Relaxed structures from a DFT study of the reaction Si-H* + Zr(NMe2)4 → Si-Zr(NMe2)3* + HNMe2 (ligand exchange on a hydrogen-ended surface) on Si0.5Ge0.5(100)-(2×1), with one H on each dimer atom

They can include metastable forms and reference structures, such as a clean host or a free molecule. Learned potentials proposed many of the starting structures, and made any amorphous part.

A slab (C8Ge28H48N4Si28Zr), relaxed in r2SCAN+rVV10 with the first 32 atoms held:
117
Lattice="11.0667 0 0 0 11.0667 0 0 0 30" pbc="T T F"
H 3.598 0.842 6.015
H 9.121 0.841 6.005
H 4.704 1.916 6.021
H 10.257 1.954 6.036
H 0.807 3.582 6.037
H 6.372 3.599 6.016
H 1.93 4.685 6.029
H 7.483 4.721 6.046
H 9.133 6.326 6.044
H 3.584 6.371 6
H 4.724 7.489 6.036
H 10.237 7.505 6.044
H 0.831 9.102 6.049
H 6.342 9.119 6.042
H 1.928 10.234 6.016
H 7.467 10.225 6.018
Ge 2.767 0 6.959
Ge 8.3 0 6.959
Si 0 2.767 6.959
Ge 5.533 2.767 6.959
Ge 2.767 5.533 6.959
Si 8.3 5.533 6.959
Si 0 8.3 6.959
Si 5.533 8.3 6.959
Si 1.383 1.383 8.343
Ge 6.917 1.383 8.343
Si 4.15 4.15 8.343
Ge 9.683 4.15 8.343
Si 1.383 6.917 8.343
Si 6.917 6.917 8.343
Ge 4.15 9.683 8.343
Ge 9.683 9.683 8.343
Si 2.727 2.806 9.676
Si 0.051 5.512 9.703
Ge 5.531 5.534 9.721
Ge 2.757 8.275 9.74
Si 8.257 8.304 9.687
Si 5.549 11.046 9.716
Ge 11.065 0.046 9.759
Ge 8.33 2.744 9.786
Ge 4.12 1.384 10.989
Ge 9.663 6.9 10.982
Si 1.4 9.7 11.05
Si 1.372 4.13 11.136
Si 6.929 4.164 11.062
Si 9.715 1.402 11.224
Ge 4.161 6.917 11.226
Ge 6.902 9.663 11.171
Ge 5.535 2.775 12.373
Si 8.273 5.551 12.354
Ge 11.059 8.322 12.351
Si 2.77 11.052 12.355
Si 0.039 2.767 12.573
Ge 2.731 5.49 12.628
Si 5.534 8.3 12.647
Ge 8.339 11.062 12.626
Si 1.46 1.288 13.815
Ge 9.63 4.24 13.832
Si 4.078 9.77 13.843
Ge 6.832 1.433 13.935
Si 6.985 6.837 13.856
Ge 1.28 6.986 13.932
Si 9.786 9.615 13.886
Ge 4.232 4.075 13.965
Si 4.999 0.447 15.114
Ge 3.262 2.163 15.144
Si 6.079 5.067 15.133
Si 10.501 6.056 15.121
Ge 8.804 7.803 15.099
Ge 2.251 8.884 15.124
Si 0.501 10.599 15.061
Ge 7.794 3.317 15.153
H 5.346 0.033 16.507
H 5.732 5.465 16.533
H 10.781 5.655 16.528
H 8.431 8.207 16.53
H 0.148 11.009 16.453
H 2.823 2.472 16.582
H 8.25 2.968 16.579
H 2.237 6.052 16.601
H 2.626 8.549 16.576
H 5.981 7.944 16.717
H 3.427 4.875 17.171
C 2.487 5.377 17.435
H 1.705 4.6 17.472
H 5.671 2.56 17.724
C 5.635 8.153 17.745
H 4.587 8.449 17.686
H 7.671 6.284 17.959
H 6.217 9.016 18.104
H 6.794 3.758 18.384
H 1.036 7.449 18.358
N 5.779 7.014 18.613
C 6.001 3.057 18.655
N 2.616 6.088 18.688
H 3.483 2.248 18.838
C 7.154 6.644 18.865
C 1.384 6.713 19.1
H 0.572 5.978 19.222
H 6.447 2.274 19.289
N 4.917 3.737 19.313
H 7.742 7.482 19.268
Zr 4.457 5.741 19.535
H 7.207 5.831 19.605
C 3.855 2.83 19.696
H 2.999 3.38 20.108
H 1.521 7.229 20.052
H 4.181 2.112 20.464
H 4.634 8.306 21.124
N 4.301 6.271 21.518
C 4.451 7.638 21.97
H 3.982 4.334 22.265
H 3.55 7.993 22.491
C 4.082 5.362 22.622
H 5.294 7.747 22.67
H 3.168 5.616 23.18
H 4.916 5.383 23.34

A slab (C8Ge28H48N4Si28Zr), relaxed in r2SCAN+rVV10 with the first 32 atoms held:
117
Lattice="11.0667 0 0 0 11.0667 0 0 0 30" pbc="T T F"
H 3.598 0.842 6.015
H 9.121 0.841 6.005
H 4.704 1.916 6.021
H 10.257 1.954 6.036
H 0.807 3.582 6.037
H 6.372 3.599 6.016
H 1.93 4.685 6.029
H 7.483 4.721 6.046
H 9.133 6.326 6.044
H 3.584 6.371 6
H 4.724 7.489 6.036
H 10.237 7.505 6.044
H 0.831 9.102 6.049
H 6.342 9.119 6.042
H 1.928 10.234 6.016
H 7.467 10.225 6.018
Ge 2.767 0 6.959
Ge 8.3 0 6.959
Si 0 2.767 6.959
Ge 5.533 2.767 6.959
Ge 2.767 5.533 6.959
Si 8.3 5.533 6.959
Si 0 8.3 6.959
Si 5.533 8.3 6.959
Si 1.383 1.383 8.343
Ge 6.917 1.383 8.343
Si 4.15 4.15 8.343
Ge 9.683 4.15 8.343
Si 1.383 6.917 8.343
Si 6.917 6.917 8.343
Ge 4.15 9.683 8.343
Ge 9.683 9.683 8.343
Si 2.726 2.806 9.674
Si 0.051 5.512 9.703
Ge 5.53 5.535 9.72
Ge 2.756 8.276 9.74
Si 8.258 8.304 9.688
Si 5.55 11.047 9.715
Ge -0.001 0.043 9.76
Ge 8.33 2.743 9.786
Ge 4.119 1.385 10.987
Ge 9.664 6.901 10.984
Si 1.371 4.128 11.134
Si 6.928 4.165 11.059
Si 1.4 9.698 11.054
Si 9.713 1.399 11.224
Ge 4.162 6.92 11.225
Ge 6.905 9.666 11.171
Ge 5.532 2.779 12.37
Si 8.271 5.55 12.351
Ge 11.059 8.319 12.358
Si 2.772 11.054 12.355
Si 0.037 2.763 12.57
Ge 2.732 5.491 12.621
Si 5.536 8.307 12.647
Ge 8.34 11.061 12.632
Si 1.457 1.286 13.812
Ge 9.628 4.237 13.827
Si 4.083 9.777 13.846
Ge 6.827 1.438 13.933
Si 6.987 6.841 13.852
Ge 1.286 6.98 13.934
Si 9.788 9.611 13.897
Ge 4.228 4.08 13.961
Si 4.994 0.464 15.117
Ge 3.25 2.175 15.14
Si 6.075 5.077 15.126
Si 10.505 6.044 15.117
Ge 8.808 7.791 15.103
Ge 2.262 8.876 15.121
Si 0.51 10.593 15.066
Ge 7.788 3.323 15.15
H 5.347 0.074 16.514
H 5.731 5.486 16.523
H 10.778 5.628 16.522
H 8.441 8.178 16.54
H 0.161 11.007 16.458
H 2.794 2.489 16.572
H 8.227 2.971 16.582
H 2.658 8.53 16.562
H 5.726 8.557 16.927
H 1.811 6.393 17.234
H 3.402 5.621 17.276
H 1.947 4.634 17.442
H 5.708 3.194 17.491
C 2.396 5.6 17.724
H 6.688 7.373 17.823
C 6.063 8.262 17.938
H 3.777 9.612 18.116
H 7.555 4.837 18.337
H 6.705 9.078 18.309
H 4.188 3.191 18.401
C 5.268 3.323 18.495
N 4.957 7.996 18.821
H 5.658 2.502 19.116
N 5.568 4.612 19.059
C 4.146 9.17 19.054
N 2.462 5.772 19.16
C 6.983 4.824 19.279
H 0.513 6.555 19.389
H 0.639 4.804 19.601
H 4.705 9.956 19.586
Zr 4.4 6.195 19.672
H 3.266 8.922 19.66
C 1.162 5.755 19.78
H 7.159 5.791 19.774
H 7.423 4.049 19.923
H 1.258 5.891 20.859
N 4.447 6.379 21.72
H 4.565 4.292 21.938
H 4.391 8.472 21.865
C 4.454 7.592 22.507
C 4.558 5.198 22.551
H 5.482 5.203 23.149
H 5.374 7.682 23.105
H 3.609 7.624 23.211
H 3.716 5.118 23.254

A slab (C8Ge28H48N4Si28Zr), relaxed in r2SCAN+rVV10 with the first 32 atoms held:
117
Lattice="11.0667 0 0 0 11.0667 0 0 0 30" pbc="T T F"
H 3.598 0.842 6.015
H 9.121 0.841 6.005
H 4.704 1.916 6.021
H 10.257 1.954 6.036
H 0.807 3.582 6.037
H 6.372 3.599 6.016
H 1.93 4.685 6.029
H 7.483 4.721 6.046
H 9.133 6.326 6.044
H 3.584 6.371 6
H 4.724 7.489 6.036
H 10.237 7.505 6.044
H 0.831 9.102 6.049
H 6.342 9.119 6.042
H 1.928 10.234 6.016
H 7.467 10.225 6.018
Ge 2.767 0 6.959
Ge 8.3 0 6.959
Si 0 2.767 6.959
Ge 5.533 2.767 6.959
Ge 2.767 5.533 6.959
Si 8.3 5.533 6.959
Si 0 8.3 6.959
Si 5.533 8.3 6.959
Si 1.383 1.383 8.343
Ge 6.917 1.383 8.343
Si 4.15 4.15 8.343
Ge 9.683 4.15 8.343
Si 1.383 6.917 8.343
Si 6.917 6.917 8.343
Ge 4.15 9.683 8.343
Ge 9.683 9.683 8.343
Si 2.724 2.808 9.676
Si 0.049 5.514 9.703
Ge 5.532 5.533 9.718
Ge 2.751 8.279 9.742
Si 8.26 8.303 9.689
Si 5.55 11.047 9.713
Ge 11.065 0.045 9.76
Ge 8.336 2.738 9.786
Ge 4.118 1.383 10.982
Ge 9.668 6.902 10.99
Si 1.363 4.128 11.137
Si 6.934 4.163 11.052
Si 1.393 9.701 11.06
Si 9.72 1.398 11.231
Ge 4.159 6.917 11.218
Ge 6.91 9.67 11.169
Ge 5.541 2.772 12.356
Si 8.278 5.541 12.35
Ge 11.054 8.325 12.375
Si 2.767 11.06 12.354
Si 0.035 2.765 12.589
Ge 2.723 5.493 12.616
Si 5.536 8.305 12.629
Ge 8.348 11.06 12.64
Si 1.462 1.289 13.83
Si 6.985 6.839 13.828
Si 4.085 9.773 13.824
Ge 6.839 1.446 13.93
Ge 4.225 4.071 13.93
Ge 9.625 4.242 13.853
Ge 1.284 6.983 13.944
Si 9.781 9.608 13.928
Si 5.011 0.447 15.093
Ge 3.284 2.166 15.133
Si 6.048 5.088 15.095
Si 10.511 6.049 15.141
Ge 8.785 7.776 15.12
Ge 2.278 8.879 15.124
Si 0.517 10.593 15.083
Ge 7.767 3.338 15.17
H 5.356 0.033 16.486
H 5.663 5.527 16.467
H 10.806 5.629 16.545
H 8.334 8.129 16.547
H 0.181 11.015 16.476
H 2.911 2.488 16.584
H 8.167 3.004 16.617
H 0.352 3.126 16.565
H 2.711 8.554 16.563
H 2.045 4.952 17.195
H 10.569 8.696 17.506
C 0.236 2.964 17.654
H 10.285 2.609 17.828
H 0.829 7.559 17.786
H 0.936 2.159 17.927
C 1.825 4.676 18.243
H 6.71 4.329 18.277
C 0.065 8.158 18.286
N 0.483 4.167 18.402
H 7.38 5.954 18.464
H 2.585 3.945 18.555
H 1.974 5.576 18.855
H 0.58 8.922 18.889
C 7.205 5.009 18.986
N 10.275 7.323 19.086
H 8.566 8.58 19.071
H 7.835 2.429 19.419
N 8.446 4.453 19.469
Zr 10.309 5.323 19.563
H 6.489 5.197 19.803
C 9.244 8.071 19.773
C 8.252 3.173 20.116
H 8.623 7.405 20.389
H 9.664 8.836 20.444
H 9.202 2.776 20.489
H 7.566 3.242 20.974
H 0.601 3.118 21.184
N 11.043 5.098 21.485
C 0.549 3.866 21.98
H 10.596 7.051 22.118
H 1.572 4.017 22.358
C 11.015 6.12 22.507
H 11.027 3.44 22.807
H 0.958 6.346 22.883
H 10.409 5.817 23.375

A slab (C8Ge28H48N4Si28Zr), relaxed in r2SCAN+rVV10 with the first 32 atoms held:
117
Lattice="11.0667 0 0 0 11.0667 0 0 0 30" pbc="T T F"
H 3.598 0.842 6.015
H 9.121 0.841 6.006
H 4.704 1.916 6.021
H 10.257 1.954 6.036
H 0.807 3.582 6.037
H 6.372 3.599 6.017
H 1.93 4.685 6.029
H 7.483 4.721 6.046
H 9.133 6.326 6.044
H 3.584 6.371 6
H 4.724 7.488 6.036
H 10.237 7.505 6.044
H 0.831 9.102 6.049
H 6.342 9.119 6.042
H 1.928 10.234 6.017
H 7.467 10.225 6.018
Ge 2.767 0 6.959
Ge 8.3 0 6.959
Si 0 2.767 6.959
Ge 5.533 2.767 6.959
Ge 2.767 5.533 6.959
Si 8.3 5.533 6.959
Si 0 8.3 6.959
Si 5.533 8.3 6.959
Si 1.383 1.383 8.343
Ge 6.917 1.383 8.343
Si 4.15 4.15 8.343
Ge 9.683 4.15 8.343
Si 1.383 6.917 8.343
Si 6.917 6.917 8.343
Ge 4.15 9.683 8.343
Ge 9.683 9.683 8.343
Si 2.726 2.806 9.675
Si 0.052 5.513 9.701
Ge 5.534 5.532 9.722
Ge 2.756 8.276 9.741
Si 8.257 8.304 9.688
Si 5.549 11.047 9.715
Ge 11.063 0.046 9.76
Ge 8.33 2.742 9.787
Ge 4.121 1.385 10.988
Ge 9.665 6.9 10.98
Si 1.398 9.701 11.05
Si 1.371 4.13 11.133
Si 6.932 4.162 11.065
Si 9.712 1.399 11.228
Ge 4.165 6.918 11.223
Ge 6.902 9.666 11.17
Ge 5.534 2.775 12.376
Si 8.282 5.547 12.353
Ge 11.053 8.326 12.352
Si 2.77 11.053 12.35
Si 0.037 2.767 12.57
Ge 2.734 5.491 12.619
Si 5.537 8.304 12.646
Ge 8.334 11.06 12.635
Si 1.456 1.288 13.804
Ge 9.637 4.24 13.842
Si 6.992 6.835 13.845
Si 4.079 9.775 13.84
Ge 6.827 1.437 13.945
Ge 1.287 6.991 13.918
Si 9.777 9.608 13.899
Ge 4.227 4.078 13.964
Si 4.987 0.453 15.119
Ge 3.244 2.171 15.141
Si 6.078 5.075 15.121
Si 10.532 6.05 15.125
Ge 8.804 7.783 15.114
Ge 2.248 8.889 15.114
Si 0.498 10.601 15.055
Ge 7.79 3.327 15.157
H 0.156 11.014 16.449
H 5.33 0.028 16.508
H 5.781 5.49 16.526
H 10.89 5.643 16.516
H 8.388 8.172 16.539
H 2.774 2.493 16.568
H 8.219 3.001 16.598
H 2.612 8.57 16.57
H 5.243 7.916 16.659
H 5.728 2.561 17.31
H 3.491 6.14 17.295
C 5.368 8.076 17.747
H 4.484 3.705 17.83
H 8.402 5.487 17.941
H 6.396 8.397 17.922
H 4.697 8.904 18.021
C 5.229 2.995 18.197
C 3.716 6.43 18.337
H 9.466 6.832 18.374
N 5.08 6.884 18.5
H 2.988 7.2 18.63
H 4.689 2.168 18.685
H 7.703 2.211 18.77
C 8.975 5.93 18.768
H 9.768 5.212 19.032
H 3.518 5.55 18.969
N 6.167 3.636 19.08
C 7.151 2.703 19.586
Zr 6.162 5.618 19.705
N 8.112 6.23 19.892
H 6.69 1.906 20.191
H 7.887 3.215 20.214
H 9.315 7.759 20.716
C 8.84 6.807 20.998
H 4.249 7.51 21.326
H 9.642 6.14 21.351
N 5.355 5.749 21.591
H 8.166 7 21.834
C 4.435 6.748 22.087
H 6.3 3.962 22.173
H 3.467 6.306 22.37
C 5.605 4.711 22.568
H 4.682 4.184 22.854
H 4.83 7.254 22.98
H 6.048 5.119 23.488

A slab (C6Ge28H41N3Si28Zr), relaxed in r2SCAN+rVV10 with the first 32 atoms held:
107
Lattice="11.0667 0 0 0 11.0667 0 0 0 30" pbc="T T F"
H 3.598 0.842 6.015
H 9.121 0.841 6.005
H 4.704 1.916 6.021
H 10.257 1.954 6.036
H 0.807 3.582 6.037
H 6.372 3.599 6.017
H 1.93 4.685 6.029
H 7.483 4.721 6.046
H 9.133 6.326 6.044
H 3.584 6.371 6
H 4.724 7.489 6.036
H 10.237 7.505 6.044
H 0.831 9.102 6.049
H 6.342 9.119 6.042
H 1.928 10.234 6.017
H 7.467 10.225 6.018
Ge 2.767 0 6.959
Ge 8.3 0 6.959
Si 0 2.767 6.959
Ge 5.533 2.767 6.959
Ge 2.767 5.533 6.959
Si 8.3 5.533 6.959
Si 0 8.3 6.959
Si 5.533 8.3 6.959
Si 1.383 1.383 8.343
Ge 6.917 1.383 8.343
Si 4.15 4.15 8.343
Ge 9.683 4.15 8.343
Si 1.383 6.917 8.343
Si 6.917 6.917 8.343
Ge 4.15 9.683 8.343
Ge 9.683 9.683 8.343
Si 2.72 2.81 9.672
Si 0.051 5.512 9.702
Ge 5.536 5.533 9.725
Ge 2.754 8.278 9.742
Si 8.26 8.298 9.686
Si 5.549 11.046 9.712
Ge 11.064 0.049 9.762
Ge 8.334 2.739 9.787
Ge 4.112 1.384 10.975
Ge 9.667 6.897 10.987
Si 1.367 4.129 11.137
Si 6.943 4.165 11.065
Si 1.394 9.701 11.055
Si 9.717 1.403 11.235
Ge 4.161 6.919 11.225
Ge 6.906 9.661 11.162
Ge 5.527 2.776 12.348
Si 8.301 5.534 12.369
Ge 11.051 8.324 12.361
Si 2.769 11.056 12.35
Si 0.033 2.777 12.592
Ge 2.715 5.504 12.62
Si 5.545 8.302 12.64
Ge 8.342 11.047 12.624
Si 1.456 1.29 13.813
Si 7.01 6.837 13.837
Si 4.08 9.77 13.831
Ge 6.819 1.425 13.899
Ge 4.223 4.083 13.935
Ge 9.671 4.273 13.898
Ge 1.234 6.96 13.939
Si 9.773 9.596 13.912
Si 4.995 0.453 15.097
Ge 3.264 2.175 15.124
Ge 7.773 3.305 15.111
Si 6.085 5.064 15.082
Ge 8.835 7.744 15.125
Ge 2.248 8.868 15.091
Si 0.505 10.592 15.051
Si 10.584 6.003 15.326
H 5.35 0.051 16.492
H 5.796 5.453 16.495
H 8.311 8.185 16.508
H 0.174 10.994 16.456
H 2.845 2.522 16.563
H 8.055 2.928 16.575
H 2.626 8.585 16.555
H 3.643 6.497 16.846
H 2.672 5.026 16.891
C 3.139 5.798 17.527
H 10.289 2.214 17.591
H 9.519 3.757 17.932
Zr 0.344 5.619 17.998
H 3.909 5.293 18.127
C 10.252 3.033 18.321
H 10.893 8.245 18.293
H 1.607 1.885 18.435
N 2.149 6.463 18.351
N 0.478 3.664 18.496
H 9.167 8.416 18.601
H 3.249 8.236 18.66
C 10.088 7.967 18.992
C 1.469 2.779 19.057
H 2.431 3.287 19.138
N 9.976 6.522 19.107
C 2.717 7.459 19.226
H 9.851 2.638 19.266
H 7.929 6.476 19.595
H 1.933 7.941 19.813
H 3.437 7.009 19.923
H 8.851 5.027 20.04
C 8.896 6.115 19.972
H 10.32 8.436 19.958
H 1.173 2.44 20.06
H 9.023 6.514 20.988

A slab (C6Ge28H41N3Si28Zr), relaxed in r2SCAN+rVV10 with the first 32 atoms held:
107
Lattice="11.0667 0 0 0 11.0667 0 0 0 30" pbc="T T F"
H 3.598 0.842 6.015
H 9.121 0.841 6.005
H 4.704 1.916 6.021
H 10.257 1.954 6.036
H 0.807 3.582 6.037
H 6.372 3.599 6.017
H 1.93 4.685 6.029
H 7.483 4.721 6.046
H 9.133 6.326 6.044
H 3.584 6.371 6
H 4.724 7.489 6.036
H 10.237 7.505 6.044
H 0.831 9.102 6.049
H 6.342 9.119 6.042
H 1.928 10.234 6.017
H 7.467 10.225 6.018
Ge 2.767 0 6.959
Ge 8.3 0 6.959
Si 0 2.767 6.959
Ge 5.533 2.767 6.959
Ge 2.767 5.533 6.959
Si 8.3 5.533 6.959
Si 0 8.3 6.959
Si 5.533 8.3 6.959
Si 1.383 1.383 8.343
Ge 6.917 1.383 8.343
Si 4.15 4.15 8.343
Ge 9.683 4.15 8.343
Si 1.383 6.917 8.343
Si 6.917 6.917 8.343
Ge 4.15 9.683 8.343
Ge 9.683 9.683 8.343
Si 2.726 2.806 9.676
Si 0.051 5.513 9.706
Ge 5.533 5.533 9.718
Ge 2.748 8.282 9.74
Si 8.258 8.304 9.688
Si 5.552 11.047 9.717
Ge 11.065 0.046 9.759
Ge 8.337 2.735 9.783
Ge 4.115 1.381 10.988
Si 6.935 4.156 11.048
Ge 9.668 6.907 10.988
Si 1.367 4.124 11.138
Si 1.391 9.704 11.059
Si 9.718 1.398 11.232
Ge 4.158 6.921 11.211
Ge 6.913 9.67 11.175
Si 8.281 5.536 12.339
Ge 5.539 2.774 12.359
Ge 11.039 8.344 12.373
Si 2.761 11.059 12.361
Si 0.047 2.751 12.587
Ge 2.725 5.5 12.61
Si 5.527 8.309 12.628
Ge 8.36 11.054 12.649
Si 1.435 1.249 13.843
Ge 9.638 4.236 13.838
Si 6.982 6.835 13.808
Si 4.07 9.769 13.835
Ge 6.837 1.435 13.928
Ge 4.226 4.08 13.936
Ge 1.288 7.007 13.918
Si 9.821 9.647 13.957
Si 4.997 0.453 15.091
Ge 3.263 2.169 15.112
Ge 7.774 3.337 15.139
Si 6.063 5.087 15.095
Si 10.513 6.071 15.099
Ge 8.784 7.783 15.072
Ge 2.228 8.913 15.124
Si 0.469 10.662 15.25
H 5.328 0.051 16.495
H 5.727 5.506 16.491
H 10.817 5.725 16.519
H 8.315 8.02 16.517
H 2.697 8.47 16.525
H 2.897 2.476 16.574
H 8.189 3.018 16.586
H 10.608 2.79 16.944
H 1.026 3.74 16.972
H 7.788 10.416 17.294
C 0.308 3.213 17.615
H 9.308 9.612 17.657
Zr 0.094 0.396 17.943
C 8.567 10.318 18.062
H 10.869 3.96 18.244
H 7.41 1.648 18.308
N 9.19 0.522 18.369
N 0.944 2.174 18.401
H 2.706 10.913 18.357
H 2.861 9.18 18.624
H 2.753 3.203 18.744
H 8.12 9.846 18.949
C 8.279 1.474 18.957
N 0.936 9.974 19.028
C 2.385 10.089 19.011
H 8.78 2.43 19.118
C 1.954 2.686 19.294
H 0.86 7.907 19.425
H 10.452 8.812 19.813
C 0.475 8.858 19.818
H 7.902 1.115 19.925
H 2.405 1.873 19.866
H 1.527 3.407 20.005
H 2.789 10.29 20.014
H 0.808 8.941 20.862

A slab (C6Ge28H41N3Si28Zr), relaxed in r2SCAN+rVV10 with the first 32 atoms held:
107
Lattice="11.0667 0 0 0 11.0667 0 0 0 30" pbc="T T F"
H 3.598 0.842 6.015
H 9.121 0.841 6.005
H 4.704 1.916 6.021
H 10.257 1.954 6.036
H 0.807 3.582 6.037
H 6.372 3.599 6.017
H 1.93 4.685 6.029
H 7.483 4.721 6.046
H 9.133 6.326 6.044
H 3.584 6.371 6
H 4.724 7.489 6.036
H 10.237 7.505 6.044
H 0.831 9.102 6.049
H 6.342 9.119 6.042
H 1.928 10.234 6.017
H 7.467 10.225 6.018
Ge 2.767 0 6.959
Ge 8.3 0 6.959
Si 0 2.767 6.959
Ge 5.533 2.767 6.959
Ge 2.767 5.533 6.959
Si 8.3 5.533 6.959
Si 0 8.3 6.959
Si 5.533 8.3 6.959
Si 1.383 1.383 8.343
Ge 6.917 1.383 8.343
Si 4.15 4.15 8.343
Ge 9.683 4.15 8.343
Si 1.383 6.917 8.343
Si 6.917 6.917 8.343
Ge 4.15 9.683 8.343
Ge 9.683 9.683 8.343
Si 2.726 2.808 9.675
Si 0.05 5.514 9.706
Ge 5.53 5.534 9.721
Ge 2.756 8.276 9.739
Si 8.259 8.303 9.689
Si 5.55 11.043 9.716
Ge 11.064 0.046 9.759
Ge 8.331 2.744 9.783
Ge 4.121 1.385 10.984
Ge 9.66 6.898 10.991
Si 1.398 9.699 11.049
Si 1.374 4.133 11.138
Si 6.931 4.163 11.059
Si 9.715 1.404 11.222
Ge 4.158 6.918 11.224
Ge 6.902 9.657 11.174
Si 2.767 11.058 12.346
Ge 5.539 2.774 12.366
Si 8.26 5.552 12.361
Ge 11.059 8.322 12.358
Si 0.035 2.773 12.57
Ge 2.741 5.486 12.633
Ge 8.337 11.065 12.622
Si 5.537 8.289 12.651
Si 1.459 1.297 13.807
Ge 9.622 4.243 13.833
Si 4.081 9.775 13.826
Ge 6.841 1.444 13.934
Si 6.954 6.801 13.876
Ge 1.285 6.987 13.939
Si 9.78 9.619 13.887
Ge 4.28 4.101 13.961
Si 4.998 0.456 15.091
Ge 3.272 2.187 15.111
Si 10.49 6.065 15.114
Ge 8.779 7.802 15.079
Ge 2.253 8.904 15.111
Si 0.497 10.611 15.054
Ge 7.764 3.354 15.15
Si 6.038 5.116 15.283
H 5.33 0.04 16.491
H 2.073 5.025 16.53
H 10.769 5.67 16.528
H 8.404 8.196 16.515
H 0.154 11.018 16.451
H 2.851 2.481 16.561
H 8.27 2.961 16.556
H 2.651 8.613 16.571
H 3.277 6.294 16.737
C 2.603 5.617 17.29
H 1.867 6.25 17.805
H 5.216 2.593 17.88
Zr 5.306 5.244 17.995
H 6.856 1.999 18.14
N 3.352 4.777 18.199
H 1.895 3.26 18.353
H 7.207 8.419 18.374
H 7.615 6.716 18.539
H 4.805 9.099 18.489
C 6.039 2.56 18.612
N 5.552 7.137 18.675
C 6.937 7.499 18.907
H 3.602 7.864 18.896
C 2.526 3.897 18.987
N 6.452 3.901 18.994
C 4.633 8.18 19.066
H 5.675 1.982 19.474
H 8.444 3.423 19.485
H 3.147 3.251 19.61
H 1.857 4.469 19.645
C 7.555 3.898 19.923
H 7.146 7.649 19.976
H 4.742 8.431 20.13
H 7.818 4.918 20.208
H 7.305 3.346 20.839

A slab (C6Ge28H41N3Si28Zr), relaxed in r2SCAN+rVV10 with the first 32 atoms held:
107
Lattice="11.0667 0 0 0 11.0667 0 0 0 30" pbc="T T F"
H 3.598 0.842 6.015
H 9.121 0.841 6.006
H 4.704 1.916 6.021
H 10.257 1.954 6.036
H 0.807 3.582 6.037
H 6.372 3.599 6.017
H 1.93 4.685 6.029
H 7.483 4.721 6.046
H 9.133 6.326 6.044
H 3.584 6.371 6
H 4.724 7.488 6.036
H 10.237 7.505 6.044
H 0.831 9.102 6.049
H 6.342 9.119 6.042
H 1.928 10.234 6.017
H 7.467 10.225 6.018
Ge 2.767 0 6.959
Ge 8.3 0 6.959
Si 0 2.767 6.959
Ge 5.533 2.767 6.959
Ge 2.767 5.533 6.959
Si 8.3 5.533 6.959
Si 0 8.3 6.959
Si 5.533 8.3 6.959
Si 1.383 1.383 8.343
Ge 6.917 1.383 8.343
Si 4.15 4.15 8.343
Ge 9.683 4.15 8.343
Si 1.383 6.917 8.343
Si 6.917 6.917 8.343
Ge 4.15 9.683 8.343
Ge 9.683 9.683 8.343
Si 2.721 2.812 9.672
Si 0.05 5.513 9.703
Ge 5.531 5.533 9.724
Ge 2.755 8.276 9.741
Si 8.263 8.301 9.687
Si 5.55 11.047 9.712
Ge 11.064 0.044 9.763
Ge 8.331 2.74 9.788
Ge 4.118 1.391 10.975
Ge 9.669 6.9 10.989
Si 1.366 4.13 11.137
Si 6.936 4.165 11.063
Si 1.395 9.695 11.057
Si 9.715 1.4 11.232
Ge 4.157 6.916 11.227
Ge 6.91 9.666 11.162
Si 2.768 11.062 12.339
Ge 5.533 2.776 12.362
Si 8.286 5.543 12.36
Ge 11.063 8.31 12.373
Si 0.027 2.775 12.583
Ge 2.711 5.5 12.628
Si 5.548 8.303 12.631
Ge 8.343 11.051 12.634
Si 1.452 1.289 13.805
Si 7.002 6.844 13.842
Si 4.089 9.779 13.806
Ge 6.829 1.435 13.926
Ge 4.218 4.081 13.943
Ge 9.658 4.277 13.867
Si 9.78 9.59 13.909
Ge 1.242 6.951 13.972
Si 0.518 10.579 15.042
Si 4.994 0.449 15.095
Ge 3.258 2.167 15.121
Ge 7.779 3.333 15.128
Si 6.067 5.079 15.093
Ge 8.836 7.744 15.125
Ge 2.275 8.879 15.079
Si 10.561 5.98 15.323
H 5.332 0.034 16.491
H 5.745 5.481 16.499
H 8.335 8.209 16.508
H 2.713 8.672 16.541
H 0.206 10.952 16.455
H 2.818 2.481 16.56
H 8.127 3.025 16.595
H 0.442 2.75 17.033
H 9.998 1.844 17.086
H 3.313 6.13 17.16
H 1.834 6.972 17.596
C 10.73 2.368 17.714
Zr 11.037 5.188 17.989
C 2.583 6.257 17.971
H 3.706 3.843 18.214
N 1.953 5.005 18.34
H 0.146 1.626 18.366
H 8.465 5.875 18.45
N 10.12 3.447 18.469
H 8.409 7.617 18.696
H 8.283 2.477 18.831
H 3.09 6.737 18.821
C 2.873 4.047 18.9
H 2.364 3.104 19.105
C 8.842 6.689 19.088
N 10.294 6.727 19.075
C 9.093 2.986 19.372
H 10.49 8.794 19.427
H 3.305 4.418 19.84
H 0.855 7.818 19.805
C 10.831 7.831 19.832
H 8.662 3.825 19.921
H 9.498 2.273 20.103
H 8.447 6.523 20.1
H 10.517 7.786 20.884
